Relaxed structures from a DFT study of a Si vacancy near the interface of SiO2 on Si0.75Ge0.25(001) strained to Si

They can include metastable forms and reference structures, such as a clean host or a free molecule. Learned potentials proposed many of the starting structures, and made any amorphous part.

A periodic cell (Ge20H6O69Si112), relaxed in r2SCAN:
207
Lattice="10.8886 0 0 0 10.8886 0 0.5327 0.1803 30.2467" pbc="T T T"
O 8.404 2.621 0.198
H 2.147 2.828 0.401
Si 3.667 9.468 0.524
Si 6.552 6.586 0.691
Si 7.476 1.373 0.768
Si 1.438 1.592 0.767
Si 9.391 3.806 0.815
Si 4.51 4.085 0.845
Si 2.749 5.417 1.732
Si 5.245 8.138 1.858
Si 2.77 0.141 2.029
Si 8.15 5.429 1.998
Si 10.519 8.753 1.978
Si 5.857 2.62 2.11
Si 8.618 10.585 2.067
Si 10.851 2.647 2.194
Si 9.573 6.916 3.21
Si 6.848 9.443 3.201
Si 1.535 4.059 3.265
Si 4.019 6.709 3.271
Si 1.383 9.61 3.346
Si 4.227 1.419 3.355
Si 9.563 1.278 3.543
Si 6.968 4.088 3.524
Ge 0.089 5.455 4.593
Si 2.759 8.16 4.642
Si 2.845 2.762 4.728
Ge 5.457 5.466 4.747
Si 8.195 8.151 4.676
Ge 5.535 10.83 4.68
Si 8.294 2.724 4.862
Ge 0.106 10.879 4.89
Si 9.675 4.1 6.135
Ge 1.428 6.825 6.098
Si 4.133 9.475 6.075
Si 9.544 9.476 6.142
Ge 6.88 1.342 6.164
Ge 1.524 1.407 6.194
Si 4.144 4.083 6.165
Ge 6.898 6.813 6.154
Si 5.505 2.728 7.526
Si 11.004 2.76 7.548
Si 8.288 5.419 7.506
Si 2.799 5.453 7.518
Si 5.499 8.186 7.509
Si 10.929 8.152 7.507
Si 2.848 10.848 7.515
Si 8.254 10.862 7.545
Si 4.157 1.367 8.871
Si 9.61 1.377 8.883
Si 1.485 4.079 8.906
Si 6.924 4.058 8.867
Si 4.152 6.827 8.886
Si 9.608 6.789 8.881
Si 1.447 9.497 8.852
Si 6.873 9.519 8.89
Si 8.252 8.153 10.22
Si 2.853 2.732 10.266
Si 8.272 2.737 10.276
Ge 5.538 5.425 10.252
Ge 10.97 5.411 10.274
Si 2.809 8.194 10.262
Ge 5.499 10.905 10.271
Ge 10.972 10.86 10.26
Si 9.57 9.473 11.624
Ge 1.5 1.363 11.667
Ge 6.872 1.409 11.698
Si 4.197 4.061 11.68
Si 9.622 4.058 11.693
Ge 1.485 6.793 11.674
Ge 6.934 6.814 11.683
Si 4.129 9.56 11.671
Si 11.007 2.711 13.036
Si 10.907 8.108 13
Si 5.523 8.228 12.984
Si 8.207 10.819 12.982
Si 2.889 5.428 13.055
Si 8.301 5.423 13.087
Si 2.827 10.899 13.124
Si 5.516 2.779 13.152
Si 9.584 1.284 14.255
Si 1.389 9.433 14.313
Si 1.528 4.052 14.388
Si 4.242 6.881 14.365
Si 6.853 9.52 14.416
Si 4.162 1.413 14.544
Si 6.952 4.129 14.503
Si 9.617 6.795 14.486
Si 10.873 10.75 15.596
Si 8.349 2.646 15.706
Si 2.78 8.157 15.69
Ge 11.065 5.403 15.802
Ge 5.75 5.741 15.837
Si 8.244 8.213 15.797
Si 3.01 2.978 15.915
Ge 5.556 10.914 15.897
O 1.05 0.871 16.33
Si 10.059 3.609 16.981
Si 4.186 4.601 17.067
Si 1.791 6.568 17.103
Si 3.932 9.609 17.086
Si 9.388 9.749 17.093
Si 7.271 1.158 17.158
O 2.313 2.635 17.421
Si 0.81 2.014 17.452
Ge 6.915 7.178 17.498
O 3.002 5.599 17.636
O 8.343 10.9 17.655
H 3.005 10.532 17.797
O 4.987 3.969 18.339
H 9.63 3.984 18.34
O 1.082 7.212 18.42
O 9.967 8.963 18.418
O 6.772 2.003 18.467
Si 5.316 8.564 18.603
O 0.378 1.263 18.816
Si 6.287 3.409 19.108
O 7.517 4.475 19.144
O 9.573 6.406 19.172
Si 10.611 7.664 19.155
Si 7.991 6.025 19.375
O 5.917 9.854 19.452
O 4.731 7.534 19.753
Si 10.941 1.228 20.39
O 5.81 3.145 20.616
O 9.336 1.143 20.677
O 11.027 8.114 20.652
O 4.659 0.801 21.027
O 0.662 2.567 21.036
O 7.756 6.324 20.972
Si 5.633 10.407 20.953
O 0.706 10.748 20.983
O 3.252 2.952 21.351
Si 4.555 7.668 21.362
Si 4.729 2.347 21.504
Si 10.929 9.409 21.612
O 7.041 10.872 21.572
O 3.046 7.229 21.738
Si 8.6 0.238 21.814
O 1.587 4.94 21.77
O 4.91 9.201 21.773
Si 1.779 3.318 21.919
O 9.351 9.693 21.873
O 5.527 6.683 22.183
Si 7.024 6.137 22.411
Si 2.386 6.053 22.63
O 6.997 4.59 22.91
O 5.288 2.505 23.019
O 0.784 9.116 23.008
O 8.78 0.997 23.22
O 1.542 2.803 23.433
O 3.551 5.229 23.403
O 7.695 7.033 23.589
O 1.479 6.713 23.785
Si 6.259 3.495 23.861
H 1.95 3.261 24.174
Si 0.691 8.053 24.215
O 10.069 7.615 24.471
Si 8.229 1.257 24.703
O 7.303 2.584 24.689
Si 4.008 5.138 24.941
Si 8.599 7.2 24.922
O 5.372 4.285 24.965
O 7.385 10.838 25.198
H 3.256 10.292 25.255
O 9.525 1.54 25.627
O 4.252 6.603 25.56
O 1.292 8.713 25.552
O 2.794 4.375 25.694
O 8.622 5.753 25.679
O 8.096 8.377 25.938
O 5.612 8.845 25.874
Si 7.03 9.586 26.163
Si 2.444 9.607 26.264
O 0.822 2.921 26.555
Si 4.683 7.741 26.616
Si 10.238 2.29 26.861
Si 2.111 3.772 27.028
Si 8.981 5.165 27.146
O 3.377 8.554 27.119
O 9.289 3.571 27.223
O 1.791 10.74 27.217
O 3.206 2.801 27.717
O 5.366 4.31 27.741
O 10.241 6.017 27.694
O 6.936 10.19 27.672
O 5.471 6.972 27.841
O 10.457 1.122 27.982
O 5.488 1.555 27.967
O 1.744 4.979 28.039
O 7.695 5.461 28.088
Si 4.697 2.926 28.305
Si 6.127 5.585 28.358
Si 0.827 0.198 28.475
Si 6.167 0.27 28.725
Si 0.513 5.724 28.794
O 11.331 9.65 29.13
O 1.003 7.105 29.45
O 5.019 10.307 29.497
O 1.593 1.06 29.588
O 7.262 0.855 29.746
H 7.749 7.399 29.77
O 4.711 3.204 29.888
O 10.772 4.68 29.851
O 6.034 5.55 30.072
Si 1.214 8.577 30.117
O 2.835 8.902 30.188

A periodic cell (Ge20H6O69Si112, charge -2), relaxed in r2SCAN:
207
Lattice="10.8886 0 0 0 10.8886 0 0.5327 0.1803 30.2467" pbc="T T T"
O 8.392 2.749 0.153
Si 3.749 9.488 0.508
H 2.215 2.777 0.581
Si 6.559 6.635 0.729
Si 7.41 1.538 0.751
Si 1.424 1.57 0.844
Si 9.394 3.88 0.827
Si 4.328 4.22 0.874
Si 2.556 5.645 1.913
Si 5.273 8.195 1.886
Si 8.51 10.729 1.91
Si 2.775 0.084 2.033
Si 5.767 2.738 2.049
Si 8.148 5.448 2.024
Si 0.659 7.695 2.074
Si 10.819 2.671 2.203
Si 9.643 6.857 3.235
Si 6.872 9.562 3.156
Si 4.213 1.443 3.323
Si 1.461 4.079 3.329
Si 4.039 6.82 3.352
Si 1.491 9.483 3.365
Si 9.472 1.287 3.478
Si 6.951 4.091 3.515
Si 8.243 8.236 4.579
Si 2.845 2.776 4.698
Ge 10.916 5.413 4.709
Ge 5.461 5.473 4.738
Ge 5.513 10.846 4.679
Si 2.84 8.217 4.786
Ge 10.95 10.845 4.751
Si 8.279 2.738 4.851
Ge 1.5 1.371 6.113
Ge 1.441 6.825 6.125
Ge 6.942 6.861 6.082
Si 9.559 9.491 6.115
Ge 6.877 1.352 6.159
Si 4.141 4.088 6.155
Si 9.63 4.064 6.201
Si 4.184 9.525 6.175
Si 5.503 2.74 7.514
Si 11.005 2.712 7.529
Si 2.805 5.44 7.526
Si 8.266 5.443 7.503
Si 5.555 8.19 7.517
Si 10.929 8.167 7.495
Si 2.829 10.878 7.523
Si 8.26 10.858 7.524
Si 1.44 9.511 8.844
Si 4.14 1.4 8.866
Si 9.6 1.372 8.878
Si 1.478 4.058 8.886
Si 6.91 4.075 8.858
Si 4.164 6.838 8.868
Si 9.596 6.812 8.872
Si 6.901 9.528 8.9
Si 8.265 2.747 10.247
Ge 5.518 5.422 10.248
Ge 10.955 5.406 10.241
Si 2.809 8.204 10.231
Si 8.26 8.165 10.227
Ge 5.483 10.912 10.244
Si 2.842 2.745 10.266
Ge 10.95 10.852 10.26
Ge 1.488 6.788 11.646
Si 9.569 9.468 11.641
Ge 1.49 1.361 11.658
Ge 6.869 1.415 11.681
Si 4.186 4.062 11.682
Si 9.613 4.058 11.673
Ge 6.927 6.816 11.673
Si 4.118 9.566 11.651
Si 10.989 2.715 13.016
Si 2.88 5.419 13.046
Si 10.906 8.097 12.986
Si 5.505 8.233 12.964
Si 8.201 10.815 12.97
Si 5.5 2.778 13.137
Si 8.294 5.414 13.068
Si 2.82 10.888 13.108
Si 9.573 1.286 14.241
Si 4.225 6.886 14.348
Si 1.382 9.426 14.298
Si 1.516 4.046 14.371
Si 6.839 9.519 14.397
Si 4.146 1.415 14.523
Si 6.941 4.124 14.484
Si 9.607 6.79 14.468
Si 10.852 10.738 15.567
Si 8.338 2.644 15.689
Si 2.767 8.157 15.683
Ge 11.05 5.395 15.787
Ge 5.728 5.734 15.812
Si 8.229 8.209 15.771
Si 2.994 2.973 15.891
Ge 5.54 10.914 15.874
O 1.031 0.835 16.337
Si 10.049 3.599 16.968
Si 4.167 4.597 17.044
Si 7.258 1.154 17.133
Si 1.775 6.562 17.088
Si 3.924 9.61 17.076
Si 9.368 9.743 17.063
Si 0.798 2 17.433
O 2.302 2.62 17.406
Ge 6.899 7.17 17.476
O 2.986 5.593 17.633
O 8.327 10.895 17.643
H 3.007 10.523 17.814
O 4.971 3.967 18.324
H 9.631 3.966 18.335
O 1.067 7.2 18.418
O 9.95 8.96 18.399
O 6.76 1.996 18.454
Si 5.315 8.564 18.582
O 0.382 1.265 18.819
Si 6.274 3.405 19.082
O 7.505 4.469 19.139
Si 10.592 7.663 19.135
O 9.553 6.407 19.177
Si 7.967 6.026 19.361
O 5.93 9.843 19.451
O 4.716 7.548 19.747
Si 10.928 1.237 20.382
O 5.798 3.144 20.596
O 11.004 8.122 20.638
O 9.32 1.162 20.667
Si 5.624 10.416 20.934
O 4.633 0.8 20.991
O 0.646 2.574 21.039
O 7.738 6.306 20.972
O 0.674 10.757 21
O 3.239 2.958 21.333
Si 4.544 7.684 21.35
Si 4.714 2.344 21.475
Si 10.885 9.409 21.602
O 7.014 10.918 21.574
O 3.032 7.251 21.735
Si 8.58 0.26 21.802
O 1.582 4.952 21.756
O 4.904 9.215 21.769
O 9.304 9.7 21.84
Si 1.77 3.33 21.907
O 5.511 6.697 22.176
Si 7 6.133 22.406
Si 2.376 6.069 22.619
O 6.952 4.588 22.913
O 5.272 2.482 22.993
O 0.705 9.108 23.014
O 8.794 1.007 23.212
O 1.544 2.821 23.423
O 3.543 5.249 23.39
O 7.673 7.021 23.591
O 1.458 6.72 23.769
Si 6.224 3.475 23.851
H 1.931 3.296 24.166
Si 0.648 8.041 24.222
O 10.04 7.562 24.5
Si 8.208 1.242 24.691
O 7.286 2.572 24.667
Si 3.971 5.12 24.936
Si 8.556 7.18 24.943
O 5.315 4.232 24.957
O 7.346 10.812 25.114
H 3.171 10.344 25.318
O 1.254 8.709 25.549
O 2.718 4.365 25.636
O 4.248 6.574 25.568
O 9.47 1.488 25.668
O 8.541 5.733 25.699
O 8.06 8.382 25.932
O 5.579 8.858 25.85
Si 6.996 9.603 26.14
Si 2.387 9.595 26.306
O 0.787 2.845 26.533
Si 4.673 7.739 26.604
Si 10.203 2.236 26.9
Si 2.068 3.725 26.982
O 3.352 8.527 27.092
O 9.27 3.544 27.225
Si 8.942 5.137 27.162
O 1.712 10.656 27.31
O 3.211 2.8 27.632
O 10.221 5.994 27.643
O 6.923 10.282 27.61
O 5.337 4.383 27.723
O 5.5 7.018 27.819
O 10.428 1.079 28.029
O 5.465 1.641 27.977
O 1.697 4.914 27.996
O 7.681 5.444 28.13
Si 4.661 3.004 28.302
Si 6.113 5.629 28.395
Si 0.81 0.194 28.599
Si 6.2 0.368 28.708
Si 0.518 5.752 28.733
O 1.124 7.168 29.169
O 11.388 9.693 29.384
O 5.114 10.374 29.511
O 7.31 1.015 29.65
O 1.603 1.182 29.577
H 7.738 7.43 29.786
O 4.572 3.375 29.858
O 10.787 4.835 29.898
O 3.002 8.902 30.022
O 5.971 5.644 30.086
Si 1.397 8.496 30.097

A periodic cell (Ge20H6O69Si112, charge -2), relaxed in r2SCAN:
207
Lattice="10.8886 0 0 0 10.8886 0 0.5327 0.1803 30.2467" pbc="T T T"
O 2.939 8.234 0.275
O 8.433 2.602 0.354
Si 7.556 7.256 0.587
Si 4.016 9.322 0.559
Si 1.291 1.262 0.685
Si 4.399 4.099 0.745
Si 7.425 1.387 0.815
Si 9.486 3.77 0.848
Si 2.781 5.502 1.739
Si 5.764 8.28 1.847
Si 2.909 0.065 1.901
Si 8.327 5.497 1.957
Si 10.441 8.81 2.048
Si 5.78 2.674 2.058
Si 0.171 2.679 2.163
Si 8.624 10.661 2.169
Si 4.258 6.812 3.086
Si 1.477 9.608 3.215
Si 4.209 1.439 3.323
Si 1.644 4.137 3.291
Si 9.643 6.935 3.323
Si 7.003 4.152 3.395
Si 6.972 9.549 3.405
Si 9.688 1.374 3.517
Si 2.902 8.194 4.51
Ge 0.174 5.485 4.635
Ge 5.544 0.031 4.718
Si 2.894 2.793 4.739
Ge 5.52 5.513 4.673
Si 8.35 2.812 4.779
Si 8.285 8.18 4.787
Ge 0.2 10.879 4.814
Ge 1.577 6.873 6.043
Ge 6.959 1.422 6.129
Si 4.233 4.123 6.129
Si 9.718 4.139 6.128
Si 4.168 9.51 6.06
Ge 1.573 1.414 6.179
Ge 6.93 6.823 6.169
Si 9.665 9.516 6.158
Si 0.152 2.771 7.524
Si 5.586 2.781 7.511
Si 8.34 5.448 7.512
Si 2.887 5.483 7.494
Si 0.168 8.18 7.486
Si 5.531 8.213 7.499
Si 2.895 10.868 7.515
Si 8.323 10.908 7.511
Si 4.222 1.402 8.84
Si 9.688 6.826 8.849
Si 9.658 1.406 8.88
Si 1.54 4.105 8.863
Si 6.984 4.093 8.88
Si 4.203 6.857 8.892
Si 1.517 9.522 8.87
Si 6.93 9.554 8.851
Si 2.906 2.759 10.235
Ge 11.026 5.43 10.249
Si 8.312 8.186 10.185
Ge 5.554 10.931 10.247
Si 8.322 2.759 10.281
Ge 5.589 5.455 10.253
Si 2.862 8.213 10.277
Ge 11.016 10.88 10.255
Ge 1.551 1.391 11.647
Si 9.612 9.495 11.616
Ge 6.917 1.426 11.694
Si 4.239 4.085 11.666
Si 9.677 4.084 11.683
Ge 1.524 6.807 11.674
Ge 6.993 6.846 11.664
Si 4.187 9.589 11.662
Si 11.053 2.729 13.025
Si 10.936 8.12 12.996
Si 5.571 8.247 12.974
Si 8.25 10.834 12.98
Si 5.552 2.797 13.14
Si 2.925 5.438 13.051
Si 8.345 5.444 13.075
Si 2.869 10.921 13.11
Si 9.629 1.303 14.25
Si 1.42 9.454 14.296
Si 1.563 4.064 14.389
Si 4.275 6.9 14.351
Si 6.894 9.531 14.41
Si 4.195 1.434 14.535
Si 6.992 4.145 14.488
Si 9.646 6.809 14.491
Si 10.9 10.755 15.592
Si 8.384 2.659 15.7
Si 2.797 8.167 15.676
Ge 11.092 5.408 15.805
Ge 5.77 5.746 15.823
Si 8.257 8.212 15.808
Si 3.03 2.98 15.92
Ge 5.59 10.928 15.876
O 1.07 0.854 16.368
Si 10.091 3.61 16.989
Si 7.299 1.164 17.14
Si 4.204 4.611 17.055
Si 1.809 6.582 17.105
Si 3.955 9.63 17.052
Si 9.408 9.748 17.085
O 2.338 2.632 17.431
Si 0.835 2.008 17.477
Ge 6.91 7.177 17.505
O 3.026 5.616 17.633
O 8.371 10.91 17.65
H 3.037 10.554 17.775
O 5.003 3.982 18.332
H 9.659 3.991 18.347
O 6.781 2.001 18.448
O 1.091 7.208 18.432
O 9.99 8.969 18.416
Si 5.29 8.565 18.585
O 0.413 1.262 18.851
Si 6.294 3.401 19.098
O 7.53 4.461 19.14
O 9.568 6.414 19.175
Si 10.617 7.666 19.16
Si 7.987 6.018 19.371
O 5.897 9.842 19.447
O 4.625 7.565 19.717
Si 10.929 1.223 20.416
O 5.802 3.113 20.596
O 9.315 1.147 20.657
O 11.017 8.113 20.663
Si 5.592 10.403 20.941
O 4.603 0.789 21.002
O 7.731 6.301 20.963
O 0.665 10.74 21.036
O 0.638 2.56 21.074
O 3.23 2.968 21.307
Si 4.484 7.665 21.333
Si 4.697 2.338 21.48
O 6.992 10.909 21.544
Si 10.863 9.395 21.638
Si 8.556 0.243 21.786
O 1.556 4.942 21.777
O 2.981 7.247 21.752
O 4.883 9.187 21.76
O 9.272 9.678 21.805
Si 1.773 3.325 21.929
O 5.454 6.631 22.083
Si 6.95 6.118 22.381
Si 2.332 6.065 22.655
O 6.923 4.579 22.901
O 5.238 2.487 22.996
O 0.629 9.098 23.072
O 8.753 0.983 23.194
O 1.588 2.796 23.44
O 3.493 5.248 23.429
O 7.575 7.063 23.535
O 1.39 6.713 23.783
Si 6.195 3.478 23.862
H 1.957 3.274 24.192
Si 0.554 8.006 24.267
O 9.943 7.504 24.486
O 7.259 2.554 24.649
Si 8.153 1.199 24.676
Si 8.439 7.162 24.909
O 5.287 4.246 24.956
Si 3.931 5.124 24.983
O 7.252 10.782 25.06
O 9.442 1.401 25.629
O 8.353 5.692 25.602
O 4.191 6.596 25.568
O 1.124 8.646 25.617
O 2.681 4.357 25.682
H 2.874 10.463 25.714
O 7.947 8.364 25.889
O 5.457 8.89 25.994
Si 6.913 9.604 26.143
O 0.629 2.958 26.565
Si 2.156 9.495 26.552
Si 4.563 7.714 26.694
Si 10.079 2.241 26.869
Si 1.943 3.799 27.028
O 9.019 3.451 27.098
Si 8.704 5.042 27.059
O 3.204 8.425 27.187
O 10.007 5.852 27.545
O 6.981 10.347 27.576
O 2.989 2.759 27.696
O 5.072 4.284 27.708
O 1.344 10.311 27.676
O 5.366 6.929 27.859
O 5.369 1.585 27.985
O 1.577 5.087 27.955
O 7.448 5.298 28.011
O 10.276 1.161 28.06
Si 4.478 2.898 28.336
Si 5.905 5.497 28.416
Si 6.197 0.354 28.701
Si 11.126 5.665 28.708
Si 11.095 10.799 28.727
O 10.156 9.518 29.071
H 7.545 7.099 29.502
O 11.202 7.09 29.46
O 5.173 10.296 29.477
O 7.322 0.981 29.67
O 10.678 4.477 29.69
H 2.284 2.35 29.883
O 4.393 3.117 29.927
O 5.768 5.338 30.011
O 0.829 0.384 30.13
Si 10.293 8.288 30.176

A periodic cell (Ge20H6O69Si112, charge +1, net moment 1 μB), relaxed in HSE06:
207
Lattice="10.8886 0 0 0 10.8886 0 0.5327 0.1803 30.2467" pbc="T T T"
O 2.31 8.682 0.004
O 8.4 2.612 0.213
H 2.16 2.816 0.424
Si 3.671 9.464 0.54
Si 6.557 6.572 0.696
Si 7.496 1.347 0.77
Si 1.445 1.575 0.767
Si 9.386 3.795 0.83
Si 4.628 4.035 0.801
Si 5.263 8.147 1.853
Si 2.766 0.132 2.039
Si 2.941 5.239 1.98
Si 8.149 5.422 2.01
Si 10.494 8.78 1.979
Si 5.893 2.581 2.138
Si 8.622 10.57 2.093
Si 10.832 2.604 2.187
Si 9.549 6.936 3.212
Si 6.842 9.446 3.215
Si 1.448 4.01 3.327
Si 4.06 6.793 3.337
Si 4.217 1.418 3.357
Si 1.363 9.625 3.354
Si 6.967 4.089 3.533
Si 9.548 1.27 3.568
Ge 10.942 5.486 4.612
Si 2.848 2.753 4.745
Si 2.724 8.193 4.673
Si 8.183 8.161 4.687
Ge 5.528 10.836 4.688
Ge 5.461 5.453 4.771
Si 8.284 2.726 4.874
Ge 0.094 10.879 4.91
Si 9.657 4.107 6.146
Ge 1.415 6.83 6.116
Si 4.121 9.493 6.089
Ge 6.869 1.346 6.176
Ge 1.506 1.412 6.21
Si 4.125 4.089 6.181
Ge 6.891 6.828 6.17
Si 9.528 9.479 6.156
Si 5.493 2.734 7.532
Si 8.273 5.421 7.515
Si 2.785 5.458 7.531
Si 5.481 8.196 7.517
Si 10.912 8.159 7.516
Si 2.841 10.86 7.528
Si 10.988 2.773 7.557
Si 8.242 10.866 7.554
Si 4.145 1.378 8.879
Si 9.595 1.386 8.885
Si 1.471 4.086 8.914
Si 6.91 4.063 8.871
Si 4.138 6.836 8.89
Si 9.593 6.795 8.886
Si 1.432 9.504 8.852
Si 6.86 9.526 8.895
Si 8.239 8.159 10.219
Si 2.841 2.741 10.267
Si 8.257 2.742 10.276
Ge 5.525 5.432 10.251
Ge 10.956 5.42 10.277
Si 2.795 8.203 10.26
Ge 5.489 10.913 10.274
Ge 10.959 10.868 10.258
Si 9.557 9.479 11.619
Ge 1.489 1.367 11.664
Ge 6.861 1.417 11.702
Si 4.184 4.068 11.677
Si 9.607 4.063 11.689
Ge 1.473 6.802 11.676
Ge 6.922 6.821 11.681
Si 4.113 9.567 11.667
Si 10.993 2.718 13.025
Si 2.88 5.434 13.049
Si 10.894 8.121 12.997
Si 5.507 8.235 12.975
Si 8.197 10.821 12.976
Si 5.5 2.787 13.148
Si 8.288 5.428 13.079
Si 2.816 10.903 13.12
Si 9.577 1.289 14.241
Si 1.381 9.44 14.309
Si 1.516 4.055 14.371
Si 4.232 6.887 14.356
Si 6.838 9.523 14.403
Si 4.147 1.417 14.536
Si 6.938 4.135 14.491
Si 9.601 6.804 14.471
Si 10.861 10.758 15.586
Si 8.338 2.65 15.679
Si 2.775 8.161 15.68
Ge 11.054 5.41 15.773
Ge 5.741 5.75 15.827
Si 8.222 8.213 15.78
Si 2.99 2.981 15.902
Ge 5.544 10.916 15.882
O 1.026 0.868 16.337
Si 10.043 3.62 16.947
Si 7.262 1.166 17.133
Si 4.172 4.602 17.05
Si 1.78 6.569 17.081
Si 3.928 9.609 17.081
Si 9.368 9.75 17.066
Si 0.788 2.027 17.441
O 2.291 2.643 17.398
Ge 6.906 7.179 17.493
O 2.989 5.601 17.609
O 8.331 10.906 17.619
H 2.997 10.534 17.779
O 4.982 3.974 18.313
H 9.601 4.011 18.296
O 6.765 2.018 18.431
O 1.063 7.212 18.388
O 9.95 8.954 18.376
Si 5.312 8.571 18.605
O 0.344 1.307 18.813
Si 6.276 3.413 19.088
O 7.505 4.478 19.132
Si 10.599 7.669 19.128
O 9.563 6.413 19.162
Si 7.988 6.021 19.372
O 5.909 9.86 19.448
O 4.741 7.541 19.756
Si 10.928 1.254 20.388
O 5.793 3.14 20.589
O 11.027 8.138 20.612
O 9.33 1.17 20.697
Si 5.631 10.412 20.949
O 4.653 0.799 21.022
O 0.658 2.584 21.036
O 7.76 6.31 20.968
O 0.697 10.769 20.957
O 3.247 2.952 21.356
Si 4.569 7.674 21.363
Si 4.722 2.345 21.489
Si 10.925 9.425 21.576
O 7.039 10.878 21.565
O 3.065 7.225 21.734
Si 8.596 0.24 21.811
O 1.592 4.944 21.779
O 4.914 9.207 21.772
O 9.349 9.7 21.841
Si 1.778 3.323 21.919
O 5.55 6.706 22.191
Si 7.038 6.137 22.409
Si 2.393 6.062 22.625
O 6.989 4.594 22.914
O 5.293 2.503 22.998
O 0.779 9.128 22.969
O 8.777 0.96 23.237
O 1.538 2.804 23.43
O 3.55 5.241 23.41
O 7.732 7.015 23.589
Si 6.254 3.487 23.846
O 1.488 6.737 23.772
H 1.946 3.26 24.167
Si 0.706 8.081 24.186
O 10.091 7.648 24.483
Si 8.229 1.259 24.707
O 7.301 2.579 24.674
Si 4.017 5.139 24.936
Si 8.627 7.211 24.918
O 5.359 4.256 24.961
O 7.39 10.854 25.242
H 3.319 10.313 25.273
O 1.323 8.758 25.507
O 9.521 1.564 25.63
O 4.302 6.594 25.558
O 2.798 4.414 25.717
O 8.673 5.776 25.698
O 8.104 8.38 25.932
O 5.625 8.848 25.908
Si 2.476 9.615 26.246
Si 7.045 9.585 26.178
O 0.839 2.928 26.557
Si 4.693 7.733 26.618
Si 10.255 2.299 26.853
Si 2.12 3.783 27.031
O 3.377 8.533 27.106
O 9.326 3.589 27.241
Si 9.009 5.179 27.157
O 1.826 10.735 27.22
O 3.221 2.81 27.712
O 5.408 4.28 27.742
O 6.951 10.167 27.7
O 10.247 6.032 27.754
O 5.462 6.951 27.857
O 10.486 1.12 27.965
O 5.492 1.53 27.981
O 1.744 4.964 28.075
O 7.71 5.468 28.091
Si 4.713 2.908 28.286
Si 6.144 5.573 28.338
Si 0.849 0.192 28.457
Si 6.173 0.247 28.735
Si 0.524 5.717 28.83
O 11.361 9.639 29.117
O 1.035 7.075 29.529
O 5.023 10.295 29.518
O 1.593 1.043 29.598
O 7.257 0.837 29.769
H 7.735 7.379 29.765
O 4.713 3.193 29.875
O 10.795 4.681 29.901
O 6.038 5.519 30.073
Si 1.216 8.582 30.126
